Relaxed crystal structures

Mn2GaC (P63/mmc), relaxed in r2SCAN+rVV10:
{"group": "P6_3/mmc", "cell": {"a": 2.871, "c": 12.528}, "sites": [["Mn", "4f", "1/3", "2/3", 0.5858], ["Ga", "2c", "1/3", "2/3", 0.25], ["C", "2a", 0, 0, 0]]}

Co2NbGa (P4/mmm), relaxed in r2SCAN+rVV10:
{"group": "P4/mmm", "cell": {"a": 4.158, "c": 3.022}, "sites": [["Nb", "1a", 0, 0, 0], ["Ga", "1c", 0.5, 0.5, 0], ["Co", "2e", 0, 0.5, 0.5]]}

PuNi2Ga (Pmma), relaxed in r2SCAN+rVV10:
{"group": "Pmma", "cell": {"a": 4.976, "b": 3.925, "c": 6.528}, "sites": [["Pu", "2e", 0.25, 0, 0.3023], ["Ni", "2b", 0, 0.5, 0], ["Ni", "2e", 0.25, 0, 0.8784], ["Ga", "2f", 0.25, 0.5, 0.6683]]}

PuNi2Ga (P63/mmc), relaxed in r2SCAN+rVV10:
{"group": "P6_3/mmc", "cell": {"a": 4.126, "c": 8.708}, "sites": [["Pu", "2c", "1/3", "2/3", 0.25], ["Ga", "2a", 0, 0, 0], ["Ni", "4f", "1/3", "2/3", 0.5669]]}

Fe2IrGa (F-43m), relaxed in r2SCAN+rVV10:
{"group": "F-43m", "cell": {"a": 5.898}, "sites": [["Fe", "4a", 0, 0, 0], ["Fe", "4c", 0.25, 0.25, 0.25], ["Ir", "4b", 0.5, 0.5, 0.5], ["Ga", "4d", 0.75, 0.75, 0.75]]}

Co2TaGa (Fm-3m), relaxed in r2SCAN+rVV10:
{"group": "Fm-3m", "cell": {"a": 5.894}, "sites": [["Co", "8c", 0.25, 0.25, 0.25], ["Ta", "4a", 0, 0, 0], ["Ga", "4b", 0.5, 0.5, 0.5]]}
